Relaxed surfaces of Hf7ZrO16 (P-1)

Miller indices refer to the conventional cell with roughly a = 8.5 Å, b = 8.5 Å, c = 9.6 Å, alpha = 110.8°, beta = 107.8°, gamma = 104.9°. A slab's termination, or an adsorbate's site, needn't be the most stable one. Unless it was free, the lattice is the bulk crystal's, which may come from another functional.

A (1-31) slab (56 Hf, 128 O and 8 Zr atoms), relaxed in r2SCAN+rVV10:
192
Lattice="14.5419 0 0 6.2192 13.4169 0 0 0 25.8847" pbc="T T F"
O 2.141 2.4 7.62
O 9.41 2.395 7.624
O 5.247 9.095 7.61
O 12.522 9.116 7.625
O 6.502 1.718 7.886
O 13.77 1.716 7.876
O 4.422 4.263 7.947
O 11.689 4.256 7.944
O 9.629 8.445 7.876
O 16.882 8.428 7.882
O 7.554 10.984 7.936
O 14.805 10.978 7.95
O 7.898 5.072 8.134
O 15.181 5.093 8.142
O 11.017 11.803 8.147
O 18.269 11.802 8.142
Zr 5.593 10.799 8.531
Hf 6.171 3.688 8.629
Hf 13.438 3.68 8.62
Hf 2.474 4.101 8.554
Hf 9.739 4.098 8.556
Hf 9.3 10.41 8.635
Hf 16.552 10.401 8.631
Hf 12.859 10.815 8.56
Hf 1.11 1.175 8.805
Hf 8.381 1.178 8.811
Hf 4.207 7.881 8.815
Hf 11.493 7.891 8.806
Hf 5.078 0.427 8.899
Hf 12.347 0.422 8.897
Zr 8.183 7.144 8.869
Hf 15.458 7.132 8.891
O 10.093 6.249 9.208
O 17.367 6.252 9.219
O 13.202 12.96 9.224
O 20.467 12.969 9.224
O 3.024 0.423 9.272
O 10.291 0.423 9.28
O 6.119 7.132 9.277
O 13.404 7.128 9.256
O 8.097 2.952 9.735
O 15.36 2.95 9.721
O 11.206 9.666 9.736
O 18.475 9.654 9.732
O 5.139 2.282 9.867
O 12.409 2.279 9.862
O 8.249 9.002 9.859
O 15.52 8.989 9.866
O 13.168 4.649 10.397
O 5.901 4.66 10.404
O 9.015 11.37 10.41
O 16.285 11.366 10.406
O 2.995 4.009 10.59
O 10.257 4.003 10.593
O 6.101 10.715 10.604
O 13.369 10.709 10.594
O 8.11 6.457 10.827
O 15.391 6.455 10.825
O 11.222 13.161 10.832
O 18.491 13.161 10.834
O 1.128 0.7 11.009
O 8.395 0.711 11.019
O 4.233 7.42 11.02
O 11.496 7.422 11.007
Hf 6.096 6.443 11.332
Zr 13.363 6.435 11.333
Hf 9.204 13.152 11.337
Hf 16.474 13.151 11.333
Hf 9.999 5.955 11.446
Hf 13.117 12.658 11.445
Hf 20.387 12.661 11.447
Hf 17.284 5.957 11.451
Hf 4.852 3.267 11.615
Hf 12.114 3.263 11.613
Hf 7.96 9.977 11.617
Hf 15.234 9.972 11.615
Zr 1.452 2.81 11.719
Hf 8.726 2.805 11.722
Hf 4.567 9.515 11.722
Hf 11.833 9.512 11.725
O 3.35 1.812 12.048
O 10.615 1.818 12.042
O 6.454 8.526 12.043
O 13.718 8.536 12.05
O 6.732 2.804 12.206
O 13.991 2.801 12.218
O 9.838 9.51 12.216
O 17.115 9.516 12.214
O 4.545 5.233 12.472
O 11.808 5.225 12.474
O 7.656 11.941 12.477
O 14.925 11.939 12.461
O 8.939 4.561 12.686
O 16.218 4.568 12.693
O 12.054 11.265 12.689
O 19.323 11.268 12.692
O 6.453 0.225 13.191
O 13.731 0.232 13.199
O 9.567 6.942 13.192
O 16.836 6.945 13.196
O 6.692 6.269 13.408
O 13.965 6.271 13.423
O 9.803 12.977 13.412
O 17.082 12.985 13.41
O 1.397 1.989 13.678
O 8.68 1.992 13.667
O 4.51 8.7 13.668
O 11.775 8.694 13.671
O 4.779 2.981 13.837
O 12.056 2.975 13.843
O 7.894 9.684 13.841
O 15.172 9.674 13.835
Zr 6.677 1.983 14.165
Hf 13.945 1.988 14.163
Hf 9.781 8.695 14.163
Hf 17.057 8.698 14.16
Hf 3.276 1.526 14.27
Hf 10.556 1.53 14.272
Hf 6.388 8.232 14.268
Hf 13.656 8.238 14.27
Hf 8.503 5.549 14.437
Hf 15.773 5.552 14.44
Hf 11.606 12.253 14.433
Hf 18.891 12.255 14.439
Hf 5.144 5.058 14.548
Hf 12.416 5.059 14.552
Hf 8.252 11.767 14.553
Zr 15.527 11.775 14.552
O 7 4.094 14.876
O 14.276 4.082 14.866
O 10.115 10.79 14.864
O 17.394 10.788 14.877
O 3.126 5.049 15.052
O 10.399 5.049 15.051
O 6.238 11.753 15.057
O 13.499 11.755 15.06
O 5.134 0.785 15.295
O 12.414 0.79 15.292
O 8.247 7.495 15.281
O 15.52 7.501 15.291
O 2.228 0.133 15.48
O 9.502 0.144 15.487
O 5.333 6.84 15.474
O 12.605 6.844 15.479
O 2.99 2.511 16.017
O 10.261 2.514 16.022
O 6.099 9.208 16.026
O 13.37 9.221 16.019
O 17.683 8.544 16.149
O 7.31 1.843 16.163
O 14.574 1.841 16.15
O 10.415 8.556 16.152
O 5.105 4.37 16.613
O 12.38 4.371 16.605
O 8.229 11.078 16.607
O 15.486 11.082 16.629
O 8.423 5.241 16.661
O 15.688 5.25 16.661
O 11.523 11.958 16.666
O 18.797 11.961 16.676
Hf 3.051 4.366 16.986
Hf 10.323 4.371 16.988
Zr 6.165 11.066 17.016
Hf 13.431 11.078 16.994
Hf 7.018 3.618 17.08
Hf 14.29 3.615 17.074
Hf 10.141 10.329 17.07
Hf 17.397 10.319 17.078
Hf 5.048 7.8 17.25
Hf 5.655 0.692 17.331
Hf 12.931 0.695 17.329
Hf 1.958 1.105 17.256
Hf 9.233 1.113 17.265
Hf 16.031 7.395 17.325
Hf 12.338 7.809 17.254
Zr 8.755 7.411 17.353
O 3.331 6.407 17.738
O 10.62 6.408 17.743
O 13.709 13.117 17.743
O 6.45 13.138 17.75
O 3.706 0.53 17.938
O 10.981 0.537 17.941
O 6.794 7.226 17.948
O 14.085 7.232 17.935
O 1.627 3.075 17.999
O 8.901 3.077 18.009
O 4.719 9.765 18.008
O 12.008 9.782 18.003
O 5.988 2.393 18.264
O 13.26 2.398 18.261
O 9.101 9.115 18.275
O 16.367 9.094 18.26

A (101) slab (42 Hf, 96 O and 6 Zr atoms), relaxed in r2SCAN+rVV10:
144
Lattice="8.4846 0 0 -1.2427 14.4887 0 0 0 29.5679" pbc="T T F"
O 3.049 4.919 7.727
O 2.407 12.181 7.72
O 0.887 2.543 7.925
O 0.262 9.793 7.917
O 3.417 1.343 8.259
O 2.803 8.609 8.252
Zr 2.42 6.613 8.551
Hf 1.785 13.852 8.576
Hf 2.589 3.133 8.681
O 0.274 6.893 8.705
Hf 1.96 10.399 8.673
O -0.326 14.137 8.716
Hf -0.009 1.569 9.367
Hf -0.633 8.811 9.355
O 6.357 1.365 9.786
O 7.669 3.475 9.772
O 1.624 4.949 9.836
O 5.74 8.606 9.786
O 7.044 10.722 9.765
O 1.004 12.199 9.839
Hf -0.364 5.439 10.05
Hf -0.989 12.682 10.055
O 3.608 6.594 10.19
O 2.981 13.835 10.186
O 1.617 2.109 10.387
O 6.053 5.25 10.401
O 0.986 9.363 10.376
O 5.429 12.494 10.405
O 3.745 3.518 10.649
O 3.129 10.767 10.641
Hf 5.822 3.156 10.7
Hf 5.203 10.399 10.701
O 8.172 0.013 10.97
O 7.562 7.258 10.979
Hf 5.393 7.059 11.147
Hf 4.761 14.304 11.142
Hf 2.603 5.364 11.612
Hf 1.976 12.614 11.622
O 4.85 1.561 11.961
Hf 2.778 1.98 12.042
O 0.293 5.152 12.024
O 4.245 8.802 11.966
Zr 2.159 9.218 12.031
O -0.326 12.393 12.023
O 1.788 7.177 12.121
O 1.18 14.433 12.12
O 6.783 3.141 12.437
O 6.164 10.392 12.44
O 4.366 5.817 12.557
O 3.741 13.057 12.557
O 0.837 1.801 12.983
O 2.312 3.831 13.025
Hf -0.183 7.033 12.99
O 0.2 9.034 12.985
O 1.68 11.079 13.034
Zr -0.807 14.282 12.999
O 6.812 0.198 13.155
O 6.21 7.441 13.16
Hf 0.06 3.608 13.436
Hf -0.56 10.842 13.442
Hf 5.68 1.946 13.885
Hf 5.066 9.192 13.893
O 3.502 1.716 14.204
O 7.369 5.394 14.231
O 2.885 8.964 14.214
O 6.742 12.634 14.243
O 4.968 3.78 14.429
Hf 5.286 5.822 14.38
O 4.346 11.026 14.431
Hf 4.661 13.063 14.382
O 0.871 6.897 14.728
O 0.254 14.142 14.741
O 7.417 2.494 14.827
O 6.8 9.739 14.84
O 3.325 5.611 15.137
O 2.703 12.856 15.139
Hf 3.01 3.573 15.186
Hf 2.385 10.815 15.188
O 0.929 4.002 15.325
O 0.302 11.242 15.337
O 5.412 0.432 15.364
O 4.786 7.672 15.354
Hf 3.234 0.201 15.682
Hf 2.605 7.444 15.675
Hf -0.254 5.794 16.126
Hf -0.874 13.029 16.131
O 2.101 1.95 16.413
O 1.461 9.195 16.408
O 5.991 5.557 16.534
O 5.359 12.805 16.542
O 8.077 0.347 16.585
Zr -0.006 2.354 16.569
O 7.471 7.603 16.583
Hf -0.631 9.603 16.578
O 3.93 3.579 17.011
O 3.305 10.82 17.011
O 1.507 6.245 17.128
O 0.887 13.495 17.131
O 6.491 2.203 17.448
O 5.883 9.459 17.447
Hf 6.135 0.168 17.526
O 7.997 4.244 17.545
Zr 5.512 7.418 17.537
O 7.378 11.485 17.544
O 4.064 0.587 17.607
O 3.426 7.835 17.602
Hf 5.695 4.022 17.946
Hf 5.068 11.272 17.956
Hf 2.91 2.333 18.426
Hf 2.278 9.577 18.421
O 0.741 2.134 18.598
O 0.109 9.379 18.589
O 4.542 5.869 18.927
Hf 2.468 6.237 18.867
O 3.926 13.119 18.919
Hf 1.849 13.481 18.868
O 7.297 0.038 19.18
O 2.242 4.142 19.163
O 6.684 7.274 19.192
O 1.618 11.386 19.167
O 4.69 2.802 19.382
O 4.063 10.043 19.378
Hf 0.175 3.954 19.513
Hf -0.45 11.197 19.518
O 6.667 4.437 19.729
O 6.047 11.687 19.732
O 2.557 0.783 19.782
O 0.627 5.915 19.803
O 1.931 8.031 19.781
O 0.002 13.161 19.796
Hf 0.438 0.579 20.201
Hf -0.181 7.825 20.213
O 7.997 2.5 20.852
Hf 5.711 6.237 20.895
O 7.397 9.743 20.863
Hf 5.082 13.504 20.887
Hf 5.886 2.785 20.992
Zr 5.251 10.023 21.017
O 5.496 0.805 21.309
O 4.868 8.028 21.316
O 6.784 14.093 21.643
O 7.409 6.843 21.651
O 5.264 4.455 21.848
O 4.622 11.718 21.841

A (001) slab (28 Hf, 64 O and 4 Zr atoms), relaxed in r2SCAN+rVV10 with the first 44 atoms held:
96
Lattice="8.4837 0 0 -2.1356 8.2114 0 0 0 30.6726" pbc="T T F"
Hf 0.402 2.717 12.107
Hf 3.569 6.811 12.104
O 1.328 0.679 12.243
O 4.5 4.787 12.244
O 2.475 2.96 12.513
O 5.651 7.064 12.512
Hf 3.401 0.922 12.648
Hf 6.582 5.039 12.651
O 5.314 0.21 13.304
O 0.012 4.326 13.311
O 7.774 1.603 13.411
O 2.458 5.71 13.418
Hf 3.624 4.042 14.081
Hf -1.682 8.144 14.08
O 5.822 3.665 14.219
O 0.513 7.757 14.217
O 3.902 1.963 14.481
O -1.396 6.07 14.483
Zr 6.108 1.575 14.613
Hf 0.801 5.68 14.621
O 1.969 4.008 15.282
O 5.148 8.104 15.283
O 1.24 1.289 15.39
O 4.412 5.394 15.397
Hf 3.155 0.582 16.052
Hf 6.329 4.688 16.055
O 7.261 2.661 16.2
O 1.952 6.766 16.18
O -0.074 4.928 16.446
O 5.235 0.823 16.465
Hf 0.859 2.901 16.59
Hf 4.033 7.007 16.594
O 2.775 2.195 17.249
O 5.947 6.3 17.256
O 5.218 3.581 17.364
O -0.096 7.697 17.363
Hf 6.386 1.909 18.025
Zr 1.079 6.014 18.033
O 0.1 1.518 18.162
O 3.285 5.626 18.165
O 1.365 3.924 18.427
O 4.538 8.043 18.429
Hf 3.563 3.547 18.564
Hf -1.75 7.656 18.565
O 1.571 1.838 7.435
O 4.746 5.947 7.429
O 7.071 2.838 8.333
O 1.757 6.934 8.342
Hf 2.979 0.759 8.399
Hf 6.154 4.869 8.396
O 5.086 0.881 8.553
O -0.223 4.997 8.572
Hf 0.555 2.961 8.761
Hf 3.726 7.062 8.758
O 4.908 3.681 9.394
O -0.395 7.776 9.401
O 2.57 2.156 9.708
O 5.743 6.262 9.706
Zr 6.146 2.002 10.037
Hf 0.834 6.11 10.036
O -0.099 1.65 10.237
O 3.063 5.754 10.238
O 1.2 4.061 10.51
O 4.373 8.154 10.508
Hf 3.378 3.689 10.742
Hf -1.931 7.792 10.742
O 4.597 2.076 11.427
O 7.003 3.458 11.392
O -0.709 6.179 11.419
O 1.686 7.556 11.383
O 4.748 1.911 19.287
O 7.193 3.348 19.261
O -0.567 6.02 19.292
O 1.887 7.46 19.268
Hf 0.584 2.573 19.931
Hf 3.762 6.682 19.934
O 1.496 0.56 20.158
O 4.676 4.663 20.16
O 2.664 2.794 20.438
O 5.835 6.902 20.437
Hf 3.567 0.73 20.642
Hf 6.743 4.829 20.641
O 7.796 1.399 20.969
O 2.495 5.503 20.976
O 0.182 4.059 21.275
O 3.355 8.164 21.278
Hf 3.775 3.764 21.91
Hf -1.547 7.876 21.913
O 5.936 3.525 22.107
O 0.607 7.65 22.117
Hf 6.339 1.454 22.275
O 4.145 1.828 22.333
Zr 1.032 5.564 22.298
O -1.183 5.939 22.333
O 7.733 0.366 23.245
O 2.449 4.458 23.25

A (11-3) slab (84 Hf, 192 O and 12 Zr atoms), relaxed in r2SCAN+rVV10 with the first 96 atoms held:
288
Lattice="13.4238 0 0 6.4519 13.0417 0 0 0 33.1912" pbc="T T F"
O 4.904 0.459 13.786
O 11.622 0.46 13.779
O 8.129 6.978 13.786
O 14.831 6.974 13.782
O 5.349 6.146 14.16
O 12.053 6.155 14.163
O 8.565 12.675 14.162
O 15.268 12.665 14.157
O 6.6 2.73 14.375
O 13.314 2.731 14.375
O 9.829 9.25 14.384
O 16.542 9.262 14.369
Hf 6.846 0.54 14.681
Hf 13.563 0.541 14.681
Hf 10.075 7.062 14.68
Zr 16.79 7.057 14.686
O 3.159 5.018 14.781
O 9.872 5.032 14.783
O 6.384 11.553 14.783
O 13.095 11.551 14.79
Hf 5.108 4.138 14.936
Hf 11.821 4.151 14.942
Hf 8.331 10.666 14.94
Hf 15.042 10.663 14.943
Hf 1.865 3.468 15.11
Hf 8.578 3.481 15.116
Hf 5.096 9.997 15.109
Hf 11.807 9.995 15.111
O 3.815 2.587 15.268
O 10.527 2.601 15.271
O 7.044 9.11 15.262
O 13.755 9.108 15.268
Hf 3.612 0.557 15.371
Zr 10.321 0.562 15.366
Hf 6.841 7.079 15.371
Hf 13.548 7.078 15.371
O 7.087 4.889 15.677
O 13.796 4.888 15.677
O 10.309 11.41 15.667
O 17.02 11.398 15.683
O 1.634 1.464 15.888
O 8.338 1.473 15.891
O 4.871 7.995 15.894
O 11.574 7.986 15.89
O 5.558 0.641 16.266
O 12.28 0.645 16.27
O 8.783 7.16 16.266
O 15.489 7.159 16.272
O 4.911 4.592 16.919
O 11.616 4.591 16.925
O 8.12 11.106 16.922
O 14.841 11.11 16.925
O 2.105 3.756 17.297
O 8.826 3.765 17.302
O 5.342 10.287 17.303
O 12.061 10.278 17.3
O 10.09 0.341 17.524
O 3.379 0.353 17.509
O 6.603 6.863 17.514
O 13.312 6.862 17.515
Hf 6.851 4.673 17.82
Hf 13.559 4.672 17.82
Zr 10.079 11.189 17.825
Hf 16.788 11.194 17.82
O 6.644 2.644 17.923
O 13.355 2.641 17.929
O 9.872 9.15 17.92
O 16.584 9.164 17.923
Hf 1.879 1.754 18.082
Hf 8.592 1.756 18.08
Hf 5.11 8.283 18.081
Hf 11.821 8.27 18.076
Hf 5.357 1.088 18.249
Hf 8.578 7.601 18.25
Hf 12.068 1.085 18.251
Hf 15.291 7.613 18.255
O 0.592 0.198 18.408
O 7.304 0.2 18.401
O 3.816 6.733 18.41
O 10.528 6.719 18.408
Zr 3.609 4.694 18.505
Hf 10.324 4.689 18.511
Hf 6.836 11.21 18.51
Hf 13.553 11.211 18.51
O 3.857 2.489 18.822
O 10.57 2.501 18.807
O 7.085 9.02 18.816
O 13.799 9.021 18.816
O 8.346 5.596 19.028
O 15.05 5.605 19.031
O 11.583 12.127 19.034
O 18.286 12.118 19.029
O 5.568 4.777 19.409
O 12.27 4.774 19.405
O 8.777 11.291 19.412
O 15.495 11.292 19.405
O 4.777 5.279 7.496
O 11.476 5.27 7.508
O 7.977 11.781 7.502
O 14.701 11.789 7.505
O 8.513 4.416 7.947
O 15.213 4.404 7.932
O 11.752 10.924 7.94
O 18.45 10.94 7.946
O 3.274 1.089 8.041
O 9.985 1.065 8.058
O 6.501 7.588 8.058
O 13.209 7.592 8.056
O 6.361 3.25 8.409
O 13.07 3.244 8.419
Hf 6.535 5.362 8.403
Hf 13.229 5.358 8.396
O 9.59 9.747 8.386
O 16.301 9.775 8.419
Zr 9.739 11.878 8.369
Hf 16.453 11.885 8.394
O 6.986 0.881 8.664
O 13.698 0.877 8.671
Hf 1.641 2.467 8.662
Hf 8.351 2.468 8.661
O 10.216 7.394 8.692
O 16.926 7.416 8.665
Hf 4.869 8.998 8.662
Hf 11.586 8.983 8.656
Hf 5.054 1.761 8.947
Zr 3.41 5.347 8.906
Hf 10.119 5.343 8.936
Hf 8.28 8.277 8.948
Hf 6.622 11.867 8.942
Hf 13.342 11.867 8.93
Hf 11.767 1.759 8.95
Hf 14.993 8.285 8.951
O 3.596 3.194 9.448
O 10.311 3.199 9.437
O 6.829 9.726 9.443
O 13.544 9.726 9.445
O 11.352 12.827 9.65
O 8.116 6.296 9.653
O 14.826 6.304 9.65
O 18.058 12.818 9.654
O 5.352 5.446 9.998
O 12.054 5.442 10
O 8.554 11.974 9.994
O 15.272 11.976 9.996
O 1.397 2.77 10.62
O 8.098 2.764 10.615
O 4.627 9.292 10.619
O 11.344 9.291 10.612
O 5.342 2.045 11
O 12.063 2.034 10.999
O 8.559 8.555 10.996
O 15.282 8.563 11
O 3.149 5.132 11.241
O 9.863 5.146 11.223
O 6.369 11.653 11.231
O 13.082 11.654 11.232
Hf 3.357 2.966 11.544
Hf 6.582 9.48 11.545
Hf 13.298 9.482 11.544
Zr 10.073 2.958 11.551
O 3.17 0.921 11.666
O 9.881 0.907 11.667
O 6.393 7.438 11.672
O 13.107 7.441 11.666
Hf 8.344 6.506 11.782
Hf 15.059 6.506 11.776
Hf 11.572 13.036 11.777
Hf 18.283 13.023 11.777
Hf 5.098 5.878 11.973
Hf 11.813 5.883 11.974
Hf 8.323 12.407 11.973
Hf 15.03 12.395 11.973
O 7.05 4.968 12.119
O 13.764 4.97 12.115
O 10.272 11.503 12.119
O 16.984 11.489 12.118
Hf 6.833 2.95 12.244
Hf 13.551 2.952 12.244
Zr 10.059 9.477 12.24
Hf 16.773 9.471 12.244
O 7.083 0.773 12.537
O 13.798 0.772 12.536
O 10.309 7.283 12.544
O 17.022 7.295 12.528
O 4.872 3.848 12.754
O 11.593 3.858 12.758
O 8.088 10.377 12.754
O 14.807 10.368 12.751
O 2.056 3.059 13.116
O 8.761 3.059 13.122
O 5.283 9.583 13.115
O 12.004 9.588 13.119
O 1.692 2.168 20.076
O 8.396 2.163 20.072
O 4.919 8.692 20.075
O 11.638 8.692 20.069
O 5.592 1.383 20.44
O 12.311 1.374 20.437
O 8.806 7.893 20.433
O 15.527 7.903 20.438
O 10.091 4.468 20.647
O 3.377 4.456 20.663
O 6.601 10.979 20.655
O 13.316 10.978 20.655
Hf 3.626 2.28 20.947
Hf 6.849 8.8 20.947
Hf 13.567 8.802 20.948
Zr 10.34 2.274 20.951
O 10.127 0.248 21.072
O 3.416 0.262 21.073
O 6.636 6.781 21.076
O 13.349 6.783 21.072
Hf 8.586 5.869 21.217
Hf 15.302 5.873 21.218
Hf 11.822 12.398 21.218
Hf 18.528 12.386 21.218
Hf 5.34 5.245 21.415
Hf 12.055 5.245 21.409
Hf 8.568 11.77 21.414
Hf 15.279 11.757 21.414
O 7.292 4.31 21.525
O 14.006 4.313 21.519
O 10.518 10.844 21.524
O 17.23 10.83 21.525
Hf 7.101 2.269 21.648
Hf 13.817 2.271 21.646
Zr 10.326 8.793 21.641
Hf 17.042 8.785 21.647
O 3.827 6.619 21.95
O 0.607 0.098 21.96
O 7.317 0.097 21.959
O 10.537 6.605 21.968
O 5.117 3.189 22.192
O 11.84 3.196 22.195
O 8.336 9.717 22.192
O 15.057 9.706 22.191
O 2.348 2.46 22.572
O 9.055 2.46 22.579
O 5.578 8.981 22.571
O 12.301 8.988 22.576
O 8.345 6.309 23.192
O 15.047 6.306 23.193
O 11.579 12.817 23.195
O 18.297 12.818 23.197
O 5.574 5.447 23.541
O 12.283 5.455 23.539
O 8.793 11.975 23.537
O 15.499 11.966 23.541
O 6.855 2.025 23.747
O 13.571 2.025 23.748
O 16.803 8.557 23.743
O 10.089 8.552 23.754
Hf 5.406 3.466 24.241
Hf 12.119 3.474 24.243
Hf 8.632 9.992 24.241
Hf 15.346 9.99 24.244
Hf 6.805 12.925 24.249
Zr 3.565 6.404 24.285
Hf 10.28 6.408 24.255
Hf 13.509 12.926 24.261
Hf 2.107 2.753 24.529
Hf 8.813 2.769 24.535
O 3.473 4.335 24.526
O 10.183 4.357 24.499
Hf 5.334 9.284 24.529
Hf 12.049 9.283 24.531
O 6.701 10.874 24.52
O 13.413 10.87 24.528
O 4.098 1.976 24.772
O 10.809 2.004 24.805
Hf 7.17 6.394 24.795
Hf 13.864 6.389 24.789
O 7.329 8.507 24.773
O 14.038 8.502 24.782
Hf 10.398 12.908 24.797
Zr 17.112 12.914 24.822
O 7.19 4.159 25.135
O 13.898 4.163 25.133
O 10.414 10.686 25.133
O 17.126 10.662 25.15
O 1.949 0.811 25.246
O 11.886 7.335 25.244
O 8.647 0.827 25.251
O 5.187 7.348 25.259
O 8.923 6.482 25.683
O 15.622 6.472 25.695
O 12.15 13.004 25.686
O 18.874 13.012 25.689

A (12-4) slab (70 Hf, 160 O and 10 Zr atoms), relaxed in r2SCAN+rVV10:
240
Lattice="14.7882 0 0 -1.6515 16.1177 0 0 0 27.949" pbc="T T F"
O 0.726 9.493 7.507
O 8.106 9.502 7.519
O 3.334 9.687 8.402
O 10.701 9.69 8.42
O 5.674 6.725 8.483
O 13.067 6.723 8.488
O 2.001 6.986 8.556
O 9.393 6.982 8.556
O 4.99 3.784 8.69
O 12.384 3.77 8.699
Hf 0.088 8.042 8.708
Hf 7.49 8.045 8.703
Zr 1.502 10.827 8.746
O 13.118 9.158 8.82
Hf 8.895 10.817 8.78
Hf 4.988 10.984 8.801
Hf 12.362 10.991 8.797
O 5.736 9.153 8.877
O 6.896 11.746 8.865
O -0.525 11.765 8.851
Hf 4.032 7.867 9.047
Hf 11.42 7.87 9.042
O 3.276 12.14 8.991
O 10.644 12.136 8.991
O 2.475 1.069 9.695
O 9.877 1.084 9.681
O 6.267 1.309 9.73
O 13.646 1.322 9.741
O 2.48 3.517 9.746
O 9.892 3.518 9.783
O 0.097 4.101 9.776
O 7.497 4.097 9.757
O 0.233 14.326 9.77
O 7.63 14.305 9.772
Zr 4.269 2.392 9.872
Hf 11.662 2.394 9.9
Hf 5.735 5.159 9.893
Hf 13.122 5.152 9.888
Hf 1.779 5.394 9.882
Hf 9.174 5.389 9.885
O 0.953 9.338 10.035
O 8.366 9.333 10.044
Hf 0.838 2.204 10.216
Hf 8.238 2.207 10.221
O 3.743 6.083 10.241
O 11.134 6.086 10.233
O 0.101 6.604 10.323
O 7.493 6.597 10.327
O 12.422 11.267 10.746
O 5.075 13.845 10.738
O 12.468 13.841 10.738
O 5.036 11.273 10.75
O 8.807 11.746 10.797
O 1.41 11.753 10.79
Hf -0.501 12.842 10.774
Hf 6.884 12.824 10.798
O 4.254 8.464 10.944
O 11.657 8.478 10.932
O 2.692 14.521 10.916
O 10.097 14.514 10.928
Hf 4.379 15.788 10.985
Hf 11.776 15.786 10.987
Hf 3.34 12.612 11.113
Hf 10.738 12.606 11.122
Hf 0.938 15.621 11.07
Zr 8.328 15.612 11.053
O 4.99 3.667 11.261
O 12.366 3.661 11.268
O 0.577 0.361 11.39
O 7.963 0.376 11.395
O 4.35 0.855 11.488
O 11.748 0.866 11.486
O 1.857 5.479 11.959
O 9.242 5.465 11.965
Hf 1.135 9.919 12.011
Hf 8.53 9.922 12.019
O 1.148 2.703 12.134
O 8.545 2.712 12.141
O 5.637 5.97 12.074
O 13.043 5.955 12.066
Hf 3.615 6.888 12.229
Zr 11.01 6.888 12.232
O -0.573 8.661 12.223
O 6.82 8.662 12.228
O 1.904 7.995 12.252
O 9.292 7.996 12.261
Hf 5.154 9.811 12.302
Hf 12.552 9.818 12.302
O 0.211 14.027 12.317
O 7.591 14.016 12.324
O 3.091 10.668 12.387
O 10.487 10.665 12.404
Hf 0.16 6.765 12.466
Hf 7.549 6.762 12.465
O -0.518 11.175 12.508
O 6.876 11.178 12.506
O 4.462 15.814 13.066
O 11.856 15.814 13.061
O 2.452 0.247 13.232
O 9.842 0.247 13.242
Hf 5.362 4.108 13.24
Hf 12.754 4.106 13.238
O 3.731 13.009 13.153
O 11.125 12.995 13.161
Hf 0.451 1.125 13.395
Hf 7.847 1.126 13.397
O 6.129 2.212 13.369
O 13.523 2.213 13.365
O 3.646 2.875 13.529
O 11.03 2.875 13.531
O 4.464 8.225 13.504
O 11.875 8.231 13.504
Zr 1.966 4.002 13.56
Hf 9.355 4 13.558
Hf 4.401 0.974 13.662
Hf 11.789 0.977 13.658
O -0.084 4.867 13.666
O 7.317 4.857 13.659
O 3.689 5.403 13.76
O 11.078 5.385 13.761
O 1.254 10.022 14.189
O 8.653 10.04 14.188
O 5.027 10.557 14.283
O 12.415 10.567 14.29
Hf 7.943 14.448 14.291
Hf 0.543 14.451 14.287
O 0.479 7.2 14.445
O 7.857 7.194 14.445
Zr 2.977 11.423 14.389
Hf 10.376 11.425 14.391
O 1.298 12.55 14.42
O 8.702 12.55 14.418
O -1.185 13.213 14.58
O 6.208 13.212 14.584
Hf 4.493 14.3 14.554
Hf 11.885 14.299 14.552
Hf -0.419 11.317 14.709
Hf 6.977 11.319 14.711
O 2.491 15.178 14.717
O 9.889 15.178 14.706
O 1.213 2.416 14.796
O 8.606 2.43 14.788
O -1.17 15.728 14.883
O 6.224 15.729 14.888
O 12.856 4.247 15.443
O 5.462 4.25 15.441
O 9.245 4.76 15.545
Hf 4.784 8.659 15.483
Hf 12.183 8.663 15.484
O 4.733 1.398 15.632
O 12.141 1.409 15.625
O 1.852 4.757 15.562
Hf -0.211 5.614 15.647
Hf 7.18 5.606 15.647
O 5.517 6.764 15.726
O 12.912 6.763 15.721
O 3.04 7.429 15.697
O 10.44 7.429 15.688
Hf 1.329 8.536 15.72
Zr 8.722 8.536 15.717
O 3.796 12.721 15.815
O 11.187 12.713 15.808
Hf 3.809 5.506 15.937
Hf 11.202 5.503 15.93
O -0.694 9.455 15.875
O 6.689 9.47 15.883
O 3.086 9.946 15.99
O 10.489 9.96 15.984
O 0.594 14.57 16.461
O 7.984 14.559 16.463
O 11.769 15.049 16.554
O 4.367 15.064 16.559
O -0.046 11.758 16.688
O 7.366 11.764 16.681
Hf 1.603 2.813 16.836
Hf 8.994 2.819 16.827
Hf 2.355 15.922 16.879
Zr 9.752 15.931 16.896
O 2.252 0.904 17.033
O 9.634 0.911 17.021
O 8.075 6.947 17.017
O 0.69 6.961 17.005
Hf -1.087 15.755 16.964
Hf 6.304 15.757 16.962
O -0.131 1.58 17.211
O 7.264 1.584 17.211
Hf 5.444 2.583 17.175
Hf 12.848 2.601 17.151
O 3.534 3.672 17.159
O 10.925 3.679 17.152
O -0.092 4.152 17.199
O 7.31 4.158 17.203
O 4.842 8.821 17.626
O 12.239 8.828 17.622
O 1.201 9.342 17.708
O 8.598 9.339 17.716
Hf 4.106 13.221 17.733
Hf 11.494 13.218 17.728
O 3.991 6.087 17.914
O 11.366 6.092 17.905
Hf 8.07 13.031 18.049
Hf 3.165 10.031 18.067
Hf 10.557 10.036 18.063
Hf -0.791 10.266 18.056
Hf 6.61 10.273 18.061
Zr 0.675 13.033 18.077
O 4.711 1.098 18.179
O 12.102 1.12 18.177
O 4.846 11.324 18.173
O 12.235 11.328 18.192
O 2.463 11.908 18.203
O 9.84 11.907 18.166
O -1.323 14.116 18.219
O 6.085 14.103 18.208
O 9.855 14.341 18.268
O 2.468 14.356 18.254
Hf 0.912 7.558 18.902
Hf 8.312 7.555 18.907
O 1.667 3.285 18.958
O 9.088 3.289 18.958
O 5.469 3.66 19.098
O 12.836 3.679 19.084
Hf -0.044 4.441 19.148
O 6.614 6.267 19.129
O 13.996 6.272 19.072
Hf 7.37 4.434 19.152
Zr 3.442 4.598 19.202
Hf 10.836 4.608 19.169
Hf 4.856 7.383 19.241
Hf 12.242 7.38 19.246
O 7.348 11.655 19.25
O -0.047 11.641 19.259
O 2.943 8.439 19.393
O 10.338 8.443 19.393
O 1.61 5.738 19.547
O 9.031 5.734 19.529
O -0.73 8.7 19.465
O 6.664 8.702 19.461
O 4.217 5.932 20.442
O 11.626 5.923 20.43
